Relaxed point defects in CaAl12Si4O27 (P-3)

Each is one defect in a periodic cell, named by the atoms that it adds and removes. Nearby atoms may have rearranged, and its site needn't be the most stable one. Unless it was free, the lattice is the bulk crystal's, which may come from another functional.

One Si vacancy (Al36Ca3O81Si11), relaxed in r2SCAN:
131
Lattice="7.2312 0 -8.61 -3.6156 6.2624 -8.61 0 0 25.83" pbc="T T T"
O 3.611 6.239 -12.892
Al 4.207 4.625 -11.628
O 4.63 3.131 -10.674
O 2.65 5.121 -10.679
Al 1.644 3.963 -9.778
Al -0.657 5.728 -9.757
O 3.036 3.398 -8.643
O 0.864 5.29 -8.607
O 5.059 1.926 -8.537
Al 4.552 3.547 -7.652
Si 0 4.179 -7.406
O 1.467 3.83 -6.572
O -0.427 5.62 -6.562
O 5.769 0.29 -6.492
O 3.657 2.118 -6.471
O 4.16 4.806 -6.5
Al 2.5 4.954 -5.568
Al -1.904 5.93 -5.57
Si 3.621 2.096 -4.781
O 2.463 1.034 -4.377
O 5.13 1.615 -4.369
O 3.286 3.626 -4.375
O 1.161 5.23 -4.252
O 0.339 2.635 -4.246
O -1.498 4.65 -4.24
Si 0.002 4.17 -3.833
Al 5.542 0.291 -2.994
Al 1.114 1.326 -3.03
Al 4.165 4.63 -3.023
O -0.007 4.17 -2.155
O -0.512 1.428 -2.099
O 2.182 2.448 -2.074
O 2.633 5.101 -2.12
O -2.126 5.981 -2.09
O 4.05 0.65 -2.038
O 4.646 3.177 -2.032
Si 3.598 2.094 -1.205
Al -0.984 2.875 -1.092
Al 1.609 3.969 -1.108
Al -0.621 5.673 -1.091
Ca 0.031 0.138 -0.065
O 0.549 2.696 -0.097
O -1.56 4.412 -0.093
O 1.012 5.413 -0.138
Ca 3.487 6.179 -0.056
O 2.735 0.973 0.001
O 5.004 1.9 0.006
O 3.059 3.424 0.027
Al 1.819 2.354 1.101
Al 4.262 0.554 1.156
Al 4.614 3.421 1.178
O 5.778 0.267 2.064
O 0.939 1.185 2.127
O 1.434 3.969 2.125
O 4.101 4.847 2.102
O 3.57 2.114 2.152
O -0.369 5.585 2.161
O 0.041 4.186 2.363
Al 2.582 5.061 3.148
Al -1.993 5.955 3.122
Al -0.509 1.374 3.238
Si 3.608 2.092 3.843
O 2.438 1.032 4.237
O 5.108 1.592 4.223
O 3.287 3.628 4.269
O 3.621 6.245 4.307
O -3.592 6.26 4.276
O 0.317 2.612 4.372
O -1.509 4.63 4.381
O 1.183 5.238 4.424
Si 0.005 4.169 4.759
Al 5.514 0.298 5.582
Al 1.155 1.282 5.616
Al 4.19 4.659 5.593
O 4.005 0.676 6.522
O -0.482 1.401 6.543
O -0.001 4.165 6.466
O -2.158 5.971 6.537
O 2.148 2.442 6.583
O 4.642 3.189 6.569
O 2.651 5.147 6.562
Si 3.619 2.078 7.4
Al -1.017 2.836 7.462
Al 1.675 3.976 7.474
Al -0.664 5.712 7.468
Ca 0.104 0.031 8.555
O 2.743 0.941 8.634
O 5.022 1.894 8.601
O 0.528 2.85 8.631
O 3.082 3.383 8.619
O -1.405 4.371 8.631
O 0.874 5.29 8.636
Al 4.331 0.426 9.689
Al 1.973 2.28 9.782
Al 4.626 3.42 9.769
Si -0.002 4.169 9.833
O 5.78 0.294 10.708
O 0.999 1.103 10.695
O -1.031 3.075 10.67
O 1.459 3.814 10.67
O 4.111 4.86 10.699
O -0.423 5.614 10.67
O 3.62 2.054 10.76
Al -0.572 1.598 11.652
Al 2.506 4.911 11.659
Al -1.923 5.955 11.657
Si 3.623 2.068 12.448
O 3.29 3.612 12.849
O 2.45 1.021 12.87
O 5.119 1.595 12.853
O 0.325 2.629 12.983
O -1.496 4.663 12.989
O 1.176 5.223 12.994
Si -0.003 4.169 13.378
Al 5.553 0.331 14.208
Al 1.09 1.284 14.184
O -0.51 1.396 15.134
O -0.006 4.173 15.073
O -2.146 6 15.142
O 4.05 0.636 15.197
O 2.13 2.419 15.163
Si 3.592 2.075 15.977
Al -1.023 2.829 16.064
O 2.763 0.982 17.217
O 0.518 2.857 17.223
O -1.407 4.378 17.229
Al 4.277 0.555 18.396
Al 1.933 2.283 18.372
O 0.985 1.128 19.311
O -1.027 3.094 19.271
Al -0.565 1.633 20.255
